Relaxed surfaces of TiTa4N6 (P6322)

Miller indices refer to the conventional cell with roughly a = 5.1 Å, c = 10.2 Å. A slab's termination, or an adsorbate's site, needn't be the most stable one. Unless it was free, the lattice is the bulk crystal's, which may come from another functional.

A (10-12) slab (48 N, 32 Ta and 8 Ti atoms), relaxed in r2SCAN:
88
Lattice="5.173 0 0 0 13.6212 0 0 0 27.6975" pbc="T T F"
N 3.587 6.749 7.51
N 4.13 13.58 7.539
N 3.303 2.999 7.89
Ta 4.286 4.875 7.876
N 4.456 9.778 7.88
Ta 3.444 11.685 7.883
Ti 2.743 1.07 8.304
Ta 5.033 7.814 8.319
N 0.848 5.828 8.38
N 1.726 12.623 8.381
Ta 1.636 3.886 8.874
Ta 0.949 10.676 8.889
N 0.896 1.857 9.031
N 1.712 8.651 9.047
Ti 2.441 6.707 9.183
Ta 0.126 13.546 9.19
N 3.413 4.904 9.683
N 4.343 11.697 9.693
Ta 4.34 2.929 9.9
Ta 3.424 9.735 9.901
N 3.499 0.962 10.082
N 4.267 7.748 10.097
N 0.872 3.835 10.843
N 1.701 10.647 10.84
Ta 1.74 1.85 11.073
Ta 0.858 8.66 11.081
N 1.789 6.733 11.265
N 0.801 13.54 11.263
Ta 2.567 4.829 11.592
Ti 0.023 11.651 11.574
N 3.479 2.923 11.885
N 4.294 9.734 11.88
Ta 4.256 0.905 12.144
Ta 3.508 7.715 12.157
N 4.286 5.7 12.447
N 3.492 12.517 12.438
Ti 5.157 3.836 12.728
Ta 2.605 10.651 12.741
N 0.8 1.91 13.019
N 1.796 8.714 13.036
Ta 0.833 6.772 13.256
Ta 1.761 13.583 13.254
N 1.685 4.793 13.502
N 0.895 11.611 13.5
N 3.481 0.897 14.198
N 4.272 7.715 14.195
Ta 3.42 5.736 14.441
Ta 4.347 12.546 14.444
N 4.382 3.794 14.661
N 3.386 10.598 14.678
Ta 0.018 1.857 14.957
Ti 2.571 8.672 14.97
N 1.699 6.808 15.251
N 0.906 13.612 15.259
Ta 0.922 4.793 15.54
Ta 1.67 11.603 15.554
N 1.708 2.774 15.817
N 0.892 9.585 15.813
Ti 2.609 0.857 16.124
Ta 5.154 7.678 16.106
N 4.376 5.775 16.433
N 3.387 12.589 16.435
Ta 3.445 3.848 16.616
Ta 4.327 10.658 16.624
N 4.288 1.861 16.857
N 3.458 8.673 16.854
N 1.681 4.76 17.6
N 0.913 11.546 17.615
Ta 0.837 2.773 17.797
Ta 1.754 9.579 17.798
N 1.757 0.811 18.005
N 0.827 7.604 18.014
Ti 5.028 5.801 18.514
Ta 2.712 12.583 18.507
N 4.299 3.857 18.651
N 3.483 10.651 18.667
Ta 3.536 1.832 18.809
Ta 4.222 8.622 18.823
N 3.435 6.68 19.317
N 4.313 13.506 19.316
Ta 2.447 4.694 19.379
Ti 0.156 11.438 19.393
Ta 0.858 0.823 19.815
N 1.87 2.729 19.818
Ta 1.699 7.632 19.821
N 0.717 9.508 19.807
N 1 5.759 20.187
N 1.543 12.549 20.158

A (11-20) slab (48 N, 32 Ta and 8 Ti atoms), relaxed in r2SCAN:
88
Lattice="8.96 0 0 0 10.2595 0 0 0 26.1635" pbc="T T F"
Ta 3.003 0.017 7.644
Ta 5.957 10.243 7.644
Ta 0 0 7.752
N 1.577 1.298 8.316
N 7.38 1.315 8.309
N 1.58 8.944 8.309
N 7.383 8.961 8.316
N 4.473 1.368 8.354
N 4.487 8.891 8.354
Ti 2.965 2.492 9.343
Ti 5.995 7.768 9.343
Ta 5.986 2.519 9.376
Ta 2.974 7.741 9.376
N 4.483 3.802 9.912
N 4.477 6.457 9.912
Ta 1.42 0.001 10.11
Ta 4.48 0 10.131
Ta 7.54 -0.001 10.11
N 1.591 3.77 10.106
N 7.382 3.788 10.1
N 1.578 6.471 10.1
N 7.369 6.49 10.106
Ta 0 5.13 10.733
N 2.945 1.316 10.923
N 6.023 1.329 10.937
Ta 3.044 5.12 10.863
Ta 5.916 5.14 10.863
N 2.937 8.93 10.937
N 6.015 8.943 10.923
N 8.948 1.327 11.048
N 0.012 8.932 11.048
Ta 1.463 2.576 11.807
Ti 7.513 2.595 11.825
Ti 1.447 7.665 11.825
Ta 7.497 7.683 11.807
N 2.939 3.813 12.641
N 6.031 3.817 12.628
N 8.955 3.828 12.552
N 0.005 6.432 12.552
N 2.929 6.442 12.628
N 6.021 6.447 12.641
Ta 3.04 0.001 12.683
Ta 5.92 -0.001 12.683
Ta 0 0 12.786
Ta 4.48 5.13 13.377
N 1.551 1.313 13.536
N 7.419 1.317 13.522
Ta 1.44 5.131 13.481
Ta 7.52 5.129 13.481
N 1.541 8.943 13.522
N 7.409 8.947 13.536
N 4.475 1.302 13.612
N 4.485 8.957 13.612
Ti 3.033 2.535 14.338
Ti 5.927 7.724 14.338
Ta 5.943 2.554 14.357
Ta 3.017 7.706 14.357
N 4.468 3.803 15.115
N 4.492 6.457 15.115
N 1.543 3.8 15.226
N 7.425 3.813 15.24
N 1.535 6.446 15.24
N 7.417 6.459 15.226
Ta 7.524 0.01 15.3
Ta 1.436 10.25 15.3
Ta 4.48 0 15.431
Ta 0 5.13 16.032
N 2.902 1.342 16.063
N 6.071 1.36 16.058
Ta 3.06 5.13 16.053
Ta 5.9 5.129 16.053
N 2.889 8.899 16.058
N 6.058 8.918 16.063
N 0.003 1.327 16.251
N 8.957 8.932 16.251
Ta 1.506 2.611 16.788
Ti 7.445 2.638 16.821
Ti 1.515 7.622 16.821
Ta 7.454 7.648 16.788
N 6.057 3.832 17.848
N 8.953 3.762 17.809
N 2.903 6.428 17.848
N 0.007 6.498 17.809
N 2.9 3.814 17.854
N 6.06 6.445 17.854
Ta 4.48 5.13 18.412
Ta 1.477 5.146 18.519
Ta 7.483 5.113 18.519

A (11-22) slab (60 N, 40 Ta and 10 Ti atoms), relaxed in r2SCAN:
110
Lattice="8.96 0 0 0 11.4899 0 0 0 26.6815" pbc="T T F"
N 8.88 0.254 7.632
N 1.648 2.934 7.864
N 7.36 2.98 7.907
N 7.379 8.417 8.422
Ta 5.892 9.766 8.45
Ta 1.467 1.073 8.508
N 4.491 8.272 8.478
N 1.611 8.407 8.451
Ta 0.041 9.85 8.456
Ta 3.051 9.92 8.455
N 4.474 5.32 8.647
Ti 7.587 1.289 8.709
Ti 5.984 6.806 8.845
Ta 2.986 6.819 8.874
Ta 0.015 3.866 8.965
N 1.577 5.384 9.016
N 7.379 5.396 9.024
Ta 2.965 3.792 9.119
Ta 5.988 3.819 9.112
N 7.316 10.714 9.612
N 1.514 10.716 9.724
N 4.47 10.724 9.732
N 0.021 1.894 9.927
N 2.923 1.829 10.046
N 6.014 1.84 10.023
Ta 1.444 8.771 10.65
Ta 7.529 8.761 10.643
Ta 4.484 8.739 10.715
N 2.95 7.177 10.799
N 6.027 7.194 10.781
N 0.01 7.156 10.896
Ta 5.957 0.015 11.025
Ti 2.957 11.482 10.965
Ti 1.449 5.658 11.063
Ta 7.502 5.674 11.064
N 0.009 4.223 11.165
Ta 4.48 2.678 11.34
N 2.938 4.203 11.251
N 6.013 4.202 11.264
Ta 1.447 2.62 11.399
Ta 7.513 2.626 11.421
N 2.948 9.573 11.995
N 6.034 9.579 11.983
N 8.951 9.524 12.088
N 4.466 0.716 12.293
N 1.548 0.665 12.367
N 7.42 0.658 12.374
Ta 5.926 7.611 12.947
Ta 0.003 7.573 13.028
Ta 3.042 7.606 12.963
N 1.541 6.038 13.126
N 7.412 6.035 13.136
N 4.492 6.002 13.193
Ta 2.981 4.542 13.341
Ti 5.966 4.542 13.341
Ta 1.521 10.287 13.341
Ti 7.448 10.287 13.341
N 7.412 3.048 13.546
N 4.492 3.081 13.488
N 1.541 3.045 13.555
Ta 0.003 1.51 13.654
Ta 3.042 1.477 13.718
Ta 5.926 1.472 13.735
N 1.548 8.418 14.314
N 7.42 8.425 14.307
N 4.466 8.367 14.388
N 8.951 11.049 14.594
N 2.948 11 14.687
N 6.034 10.994 14.699
Ta 4.48 6.405 15.342
Ta 1.447 6.463 15.283
Ta 7.513 6.457 15.26
N 2.938 4.88 15.43
N 6.013 4.881 15.418
N 0.009 4.861 15.517
Ti 1.449 3.425 15.619
Ta 7.502 3.409 15.618
Ti 2.957 9.091 15.717
Ta 5.957 9.068 15.657
N 0.01 1.927 15.785
N 2.95 1.906 15.883
N 6.027 1.889 15.901
Ta 1.444 0.312 16.032
Ta 4.484 0.344 15.966
Ta 7.529 0.322 16.039
N 2.923 7.254 16.635
N 6.014 7.243 16.658
N 0.021 7.189 16.754
N 4.47 9.849 16.95
N 1.514 9.857 16.958
N 7.316 9.859 17.07
Ta 2.965 5.292 17.563
Ta 5.988 5.264 17.569
N 1.577 3.699 17.666
N 7.379 3.687 17.658
Ta 0.015 5.217 17.717
Ta 2.986 2.264 17.808
Ti 5.984 2.277 17.836
N 4.474 3.763 18.034
Ti 7.587 7.794 17.973
N 1.611 0.676 18.231
N 4.491 0.811 18.203
Ta 1.467 8.01 18.174
Ta 0.041 10.723 18.225
Ta 3.051 10.653 18.227
Ta 5.892 10.807 18.232
N 7.379 0.666 18.26
N 1.648 6.15 18.818
N 7.36 6.103 18.774
N 8.88 8.829 19.049

A (20-23) slab (72 N, 48 Ta and 12 Ti atoms), relaxed in r2SCAN with the first 55 atoms held:
132
Lattice="5.173 0 0 2.5865 24.5287 0 0 0 27.726" pbc="T T F"
N 4.287 6.62 11.618
Ta 3.421 20.411 11.717
N 1.784 9.692 11.788
N 6.059 12.608 11.838
Ti 2.587 23.401 11.833
Ta 4.256 1.836 11.989
Ti 5.173 4.8 12.145
N 3.472 15.594 12.141
N 4.371 18.509 12.19
Ta 0.835 7.79 12.262
N 6.874 21.582 12.36
N 6.071 24.407 12.549
N 0.802 2.954 12.713
Ta 4.338 13.666 12.654
N 1.688 5.858 12.781
Ta 5.173 16.656 12.77
Ta 6.09 19.619 12.926
N 4.275 8.852 13.071
N 3.389 11.755 13.139
Ta 5.173 22.583 13.082
Ta 1.752 1.044 13.198
N 6.071 14.832 13.303
N 6.874 17.657 13.492
Ta 3.421 6.92 13.591
Ti 2.587 9.91 13.707
N 4.371 20.729 13.662
N 3.472 23.645 13.712
Ta 1.669 12.873 13.863
N 3.472 2.102 14.014
Ti 2.587 15.837 14.019
N 4.371 5.018 14.064
Ta 3.421 18.827 14.135
N 1.701 8.09 14.234
N 6.071 10.915 14.423
Ta 4.338 0.174 14.528
Ta 5.173 3.164 14.644
N 3.389 13.991 14.587
N 4.275 16.895 14.655
Ta 0.917 6.128 14.8
N 6.861 19.889 14.945
Ta 5.173 9.091 14.956
N 5.975 22.793 15.013
Ta 4.338 12.081 15.072
N 0.898 1.34 15.177
N 1.701 4.165 15.366
N 4.371 7.238 15.536
Ta 6.008 17.957 15.465
N 3.472 10.153 15.585
Ti 5.173 20.947 15.581
Ta 4.256 23.91 15.737
Ti 2.587 2.346 15.893
N 6.059 13.139 15.888
N 1.784 16.055 15.938
Ta 3.421 5.336 16.009
N 4.287 19.127 16.108
N 4.058 0.253 7.534
Ta 6.013 22.886 8.125
Ti 2.496 1.105 8.297
N 7 21.025 8.407
N 6.158 17.992 8.462
N 4.26 23.9 8.559
N 0.891 2.276 8.778
Ta 6.866 16.183 9.069
Ta 2.437 19.152 9.119
Ta 5.142 0.415 9.204
N 5.886 14.336 9.346
Ta 3.493 22.073 9.269
N 1.556 11.296 9.433
N 3.426 17.206 9.445
Ta 4.598 3.509 9.567
N 4.281 20.092 9.712
N 3.481 1.618 9.919
Ta 6.032 9.462 10.001
Ti 5.319 12.464 10.044
N 6.891 23.165 9.97
Ti 5.019 18.185 10.12
N 1.864 7.573 10.235
Ta 4.217 15.347 10.189
N 0.906 4.585 10.272
N 4.318 10.472 10.395
Ta 5.985 21.279 10.41
N 3.476 13.372 10.64
Ta 1.773 2.634 10.762
Ta 2.502 5.741 10.906
N 5.991 16.467 10.861
N 6.838 19.346 10.887
Ta 3.545 8.593 11.121
Ta 2.709 11.493 11.083
N 4.261 22.334 11.202
N 0.798 0.743 11.254
Ta 1.749 14.544 11.342
N 3.502 3.801 11.356
Ta 1.751 11.203 16.381
N 3.488 21.955 16.352
N 3.391 0.503 16.469
N 4.275 3.421 16.519
Ta 2.708 14.253 16.639
Ta 3.542 17.139 16.593
N 1.67 6.411 16.833
N 5.996 9.283 16.862
Ta 2.582 20 16.964
Ta 6.913 23.124 16.958
N 3.476 12.374 17.087
Ta 0.827 4.476 17.311
N 4.313 15.272 17.336
Ta 4.22 10.399 17.535
N 7.028 18.137 17.473
N 6.054 21.183 17.521
Ti 5.025 7.566 17.603
Ti 5.317 13.279 17.68
Ta 6.033 16.277 17.72
N 3.508 24.209 17.75
N 1.757 2.587 17.784
N 4.292 5.664 18.002
N 3.429 8.544 18.283
N 1.556 14.447 18.291
Ta 4.33 22.287 18.297
Ta 3.521 3.694 18.449
N 5.888 11.414 18.379
Ta 2.696 0.826 18.497
Ta 2.445 6.611 18.604
Ta 1.693 9.57 18.657
N 3.309 20.477 18.734
N 6.051 23.456 18.978
N 4.304 1.876 19.218
N 1.861 4.732 19.326
N 0.986 7.756 19.261
Ta 7.091 21.666 19.444
Ti 2.705 24.521 19.49
Ta 0.855 2.876 19.598
N 1.581 1.08 20.149
N 3.302 22.784 20.129

A (11-23) slab (60 N, 40 Ta and 10 Ti atoms), relaxed in r2SCAN with the first 42 atoms held:
110
Lattice="8.96 0 0 4.48 12.8634 0 0 0 25.9194" pbc="T T F"
N 7.419 9.787 11.499
N 10.509 9.779 11.509
N 4.473 9.729 11.576
Ta 4.48 1.524 11.712
Ta 1.446 1.474 11.778
Ta 7.514 1.474 11.778
N 8.967 3.109 11.824
N 2.931 3.059 11.891
N 6.021 3.051 11.901
Ta 7.467 4.577 11.928
Ti 10.453 4.577 11.928
N 8.967 6.044 12.032
N 2.931 6.095 11.966
N 6.021 6.102 11.956
Ta 4.48 7.629 12.144
Ta 7.514 7.679 12.078
Ta 10.406 7.679 12.078
N 6.029 12.238 12.347
N 8.953 12.288 12.281
N 11.898 12.23 12.357
Ta 5.973 10.228 12.96
Ti 11.947 10.228 12.96
N 2.939 8.226 13.562
N 6.029 8.219 13.572
N 8.953 8.168 13.639
Ta 4.48 12.827 13.775
Ta 7.514 12.777 13.841
Ta 10.406 12.777 13.841
N 4.487 1.549 13.887
N 1.541 1.491 13.964
N 7.411 1.499 13.954
Ta 2.987 3.016 13.991
Ti 5.973 3.016 13.991
N 7.411 4.534 14.029
N 10.501 4.542 14.019
N 4.487 4.484 14.095
Ta 3.034 6.119 14.141
Ta 5.926 6.119 14.141
Ta 8.96 6.069 14.207
N 4.473 10.728 14.344
N 7.419 10.67 14.42
N 10.509 10.678 14.41
N 8.913 0.012 7.613
Ta 4.415 11.027 8.245
N 1.631 2.475 8.358
N 7.319 2.495 8.379
Ta 1.398 0.603 8.913
Ti 7.489 0.699 8.867
N 6.042 11.251 9.302
N 11.848 11.25 9.358
N 4.465 4.667 9.53
Ta 8.957 3.198 9.6
Ta 2.976 3.073 9.733
Ta 5.959 3.1 9.725
N 8.956 11.093 9.653
N 10.563 7.736 9.836
N 7.361 7.751 9.843
N 7.372 4.674 9.883
N 10.527 4.657 9.888
N 4.487 7.609 9.928
Ta 2.996 6.085 9.985
Ti 5.996 6.144 9.974
Ta 8.937 9.07 10.126
Ta 5.883 9.234 10.054
Ta 12.042 9.204 10.074
N 8.943 1.046 10.203
N 2.962 0.942 10.276
N 5.996 0.956 10.255
Ti 7.467 11.687 10.73
Ta 10.401 11.752 10.829
Ta 10.446 8.625 15.015
Ti 7.43 8.62 15.09
N 7.405 6.648 15.648
N 4.494 6.582 15.743
N 10.492 6.643 15.659
Ta 8.966 11.236 15.827
Ta 5.912 11.197 15.892
Ta 12.009 11.219 15.9
N 0.011 0.003 15.958
N 7.412 12.787 16.025
N 10.519 12.786 16.041
Ta 7.549 1.535 16.143
N 2.978 2.938 16.074
N 5.989 2.963 16.073
Ta 7.496 4.541 16.122
Ta 10.419 4.524 16.123
Ti 1.413 1.567 16.159
Ta 4.49 4.485 16.241
N 8.963 3.056 16.282
N 5.971 9.097 16.436
N 8.956 9.104 16.433
N 11.822 9.085 16.547
Ti 3.088 6.867 17.085
Ta 5.965 7.035 17.287
N 2.845 4.977 17.7
N 6.163 5.007 17.759
Ta 7.52 9.621 17.824
Ta 4.516 9.703 17.833
Ta 10.377 9.803 17.859
Ta 7.434 12.742 17.964
Ti 10.461 12.806 17.989
N 1.726 1.399 18.113
N 7.216 1.384 18.109
Ta 3.083 2.929 18.1
Ta 5.867 2.94 18.116
N 6.078 11.127 18.117
N 11.864 11.115 18.145
N 8.965 11.245 18.143
N 4.479 1.353 18.297
N 4.406 7.672 18.305

A (11-21) slab (60 N, 40 Ta and 10 Ti atoms), relaxed in r2SCAN with the first 44 atoms held:
110
Lattice="8.96 0 0 4.48 10.5805 0 0 0 28.3375" pbc="T T F"
N 7.411 7.609 11.734
N 10.501 7.612 11.722
N 4.487 7.588 11.815
N 4.473 2.222 12.117
N 1.549 2.202 12.198
N 7.419 2.199 12.21
Ta 2.987 6.197 12.292
Ti 5.973 6.197 12.292
N 7.419 10.194 12.373
N 10.509 10.191 12.385
N 4.473 10.171 12.466
N 4.487 4.805 12.768
N 7.411 4.784 12.849
N 10.501 4.781 12.861
Ta 8.96 3.301 13.283
Ta 3.034 3.281 13.363
Ta 5.926 3.281 13.363
Ta 1.493 0.59 13.546
Ti 7.467 0.59 13.546
Ta 7.514 8.48 13.728
Ta 10.406 8.48 13.728
Ta 4.48 8.459 13.808
N 6.021 6.98 14.23
N 11.891 6.977 14.242
N 8.967 6.956 14.323
N 8.953 1.59 14.625
N 2.939 1.566 14.718
N 6.029 1.569 14.706
Ta 7.467 5.564 14.8
Ti 10.453 5.564 14.8
N 6.029 9.559 14.893
N 11.898 9.562 14.881
N 8.953 9.539 14.974
N 8.967 4.172 15.276
N 6.021 4.149 15.369
N 2.931 4.152 15.357
Ta 4.48 2.669 15.791
Ta 1.446 2.649 15.871
Ta 7.514 2.649 15.871
Ti 7.467 10.538 16.054
Ta 10.453 10.538 16.054
Ta 5.926 7.847 16.236
Ta 11.994 7.847 16.236
Ta 8.96 7.827 16.316
N 8.918 0.922 7.625
Ta 1.516 1.632 8.648
Ti 7.673 1.807 8.785
Ta 4.465 9.677 8.823
Ta 10.355 9.639 8.874
Ta 7.517 9.73 8.86
N 8.975 8.139 9.213
N 6.058 8.275 9.156
N 11.844 8.262 9.168
N 2.9 2.803 9.699
N 6.085 2.826 9.71
N 9 2.817 9.652
N 4.475 0.223 9.935
N 7.414 0.206 9.871
Ta 7.462 6.837 9.924
Ti 10.49 6.852 9.899
N 1.503 0.218 9.968
N 8.951 5.426 10.171
N 2.882 5.412 10.374
N 6.066 5.425 10.379
Ta 4.488 3.964 10.673
Ta 7.516 3.927 10.836
Ta 10.413 3.909 10.813
Ta 5.926 1.24 11.047
Ti 3.045 1.237 11.051
Ta 5.904 9.114 11.228
Ta 12.004 9.105 11.23
Ta 8.963 9.086 11.311
N 7.423 6.344 16.743
N 10.485 6.348 16.735
N 4.485 6.336 16.816
N 4.473 0.966 17.121
N 1.552 0.951 17.23
N 7.408 0.957 17.233
Ta 3.02 4.96 17.268
Ti 5.913 4.968 17.262
N 7.413 8.917 17.416
N 10.505 8.912 17.426
N 4.478 8.859 17.55
N 4.49 3.557 17.751
N 1.523 3.528 17.87
N 7.434 3.539 17.857
Ta 3.047 2.049 18.335
Ta 5.911 2.049 18.34
Ta 8.966 2.01 18.3
Ta 7.45 7.165 18.716
Ta 10.456 7.167 18.741
Ta 6.015 9.841 18.715
Ti 11.866 9.802 18.759
Ta 4.474 7.161 18.887
N 2.883 5.654 19.189
N 6.047 5.656 19.172
N 8.946 5.847 19.542
Ta 7.478 4.336 19.641
N 8.956 0.309 19.739
Ti 10.461 4.31 19.667
N 2.933 0.394 19.816
N 6.033 0.405 19.833
N 6.079 8.209 19.778
N 11.828 8.219 19.757
N 2.902 2.927 20.396
N 6.078 2.938 20.416
N 8.974 2.969 20.361
Ta 4.477 1.56 20.648
Ta 1.482 1.521 20.745
Ta 7.493 1.484 20.731

A (21-30) slab (84 N, 56 Ta and 14 Ti atoms), relaxed in r2SCAN:
154
Lattice="10.2595 0 0 0 13.6866 0 0 0 29.0468" pbc="T T F"
Ta 0.033 10.45 7.65
N 1.369 11.768 8.088
N 8.908 11.755 8.063
Ta 10.232 7.502 8.218
N 8.887 9.042 8.63
N 1.374 9.061 8.622
Ta 10.251 4.608 8.846
N 1.309 6.244 9.118
N 8.957 6.242 9.124
Ta 0.002 1.682 9.308
Ti 2.494 10.77 9.322
Ta 7.759 10.735 9.362
Ta 0.014 12.453 9.61
N 1.294 3.229 9.711
N 8.913 3.222 9.658
N 6.456 12.204 9.75
N 3.791 12.224 9.785
Ta 2.53 7.809 9.926
Ti 7.742 7.797 9.917
Ta 5.272 0.047 10.237
N 6.453 9.342 10.197
N 3.806 9.358 10.188
N 1.363 0.395 10.28
N 8.912 0.37 10.28
Ta 0.008 9.438 10.346
Ta 7.645 2.072 10.798
Ta 5.113 10.937 10.85
N 1.317 11.147 10.816
N 8.978 11.147 10.832
Ti 2.434 2.129 10.926
Ta 10.257 6.452 10.92
N 3.78 6.588 10.92
N 6.49 6.6 10.929
Ti 7.648 12.809 11.329
Ta 10.231 3.658 11.448
N 8.931 8.088 11.441
Ta 5.139 8.159 11.405
Ta 2.598 12.821 11.356
N 3.755 3.543 11.486
N 6.477 3.576 11.474
N 1.338 8.088 11.452
N 3.86 0.684 11.786
Ta 5.123 5.18 11.828
N 6.447 0.655 11.929
Ta 10.239 0.665 12.023
N 1.317 5.249 12.114
N 8.93 5.225 12.111
Ta 5.136 2.244 12.496
N 1.312 2.332 12.523
N 8.89 2.323 12.49
Ta 0.016 11.375 12.535
N 6.466 11.43 12.535
N 3.805 11.452 12.537
Ti 2.593 6.81 12.643
Ta 7.674 6.8 12.639
Ti 7.704 3.893 13.1
Ta 0.001 8.534 13.125
N 1.334 13.001 13.077
N 8.941 12.985 13.07
Ta 5.15 13.063 13.087
Ta 2.573 3.949 13.151
N 3.807 8.407 13.158
N 6.452 8.411 13.165
N 3.816 5.533 13.62
N 6.433 5.502 13.61
Ta 5.132 10.065 13.604
N 1.34 10.129 13.743
N 8.936 10.111 13.742
Ta 10.257 5.554 13.801
N 3.808 2.655 14.221
N 6.44 2.666 14.202
N 1.328 7.224 14.242
Ti 2.571 11.723 14.182
Ta 7.702 11.718 14.18
Ta 10.251 2.555 14.262
Ta 5.128 7.115 14.274
N 8.941 7.227 14.266
N 1.31 4.177 14.845
N 8.937 4.188 14.826
Ta 5.122 4.288 14.785
N 3.811 13.303 14.781
N 6.458 13.306 14.805
Ta 10.257 13.415 14.773
Ta 2.572 8.811 14.866
Ti 7.701 8.807 14.864
Ta 5.127 1.29 15.245
N 3.807 10.419 15.305
N 6.469 10.4 15.304
N 1.303 1.341 15.437
N 8.946 1.31 15.427
Ta 0.002 10.464 15.443
Ta 7.703 2.894 15.896
Ti 2.575 2.95 15.947
Ta 5.131 11.996 15.921
N 1.322 12.119 15.882
N 8.936 12.123 15.889
Ta 0.02 7.467 15.959
N 3.812 7.545 15.977
N 6.464 7.529 15.97
Ta 2.544 0.043 16.408
Ti 7.722 0.033 16.403
N 6.442 4.512 16.523
N 1.336 9.1 16.512
N 8.935 9.078 16.51
Ta 5.146 9.155 16.512
N 3.76 4.52 16.557
Ta 0.007 4.599 16.551
N 3.8 1.618 16.936
N 6.447 1.595 16.932
Ta 5.109 6.178 17.024
N 1.318 6.189 17.117
Ta 10.253 1.664 17.219
N 8.99 6.16 17.261
Ta 5.101 3.186 17.599
N 1.348 3.267 17.573
N 8.884 3.301 17.561
Ta 0.009 12.371 17.642
N 3.801 12.442 17.606
N 6.468 12.442 17.595
Ti 2.518 7.72 17.717
Ta 7.728 7.709 17.691
N 1.361 0.243 18.118
N 8.91 0.256 18.126
Ta 5.127 0.392 18.127
Ti 7.564 4.714 18.121
Ta 2.515 4.771 18.249
N 3.848 9.383 18.215
N 6.446 9.382 18.231
Ta 10.243 9.593 18.197
Ta 5.137 11.092 18.701
N 6.493 6.448 18.766
N 3.782 6.473 18.767
Ta 0.142 6.797 18.81
N 1.323 11.188 18.85
N 8.936 11.172 18.859
Ti 2.612 12.733 19.13
Ta 7.66 12.721 19.121
N 6.424 3.614 19.336
N 1.326 8.325 19.297
N 8.921 8.306 19.261
N 3.783 3.622 19.388
Ta 5.144 8.077 19.436
Ta 5.132 5.162 19.738
Ta 2.629 9.795 19.684
Ti 7.623 9.76 19.725
N 3.828 0.601 19.923
N 6.439 0.599 19.929
Ta 5.121 2.235 20.201
N 3.758 11.488 20.417
N 6.504 11.469 20.424
Ta 5.102 13.027 20.829
N 3.779 8.775 20.984
N 6.499 8.762 20.958
Ta 5.163 10.08 21.396
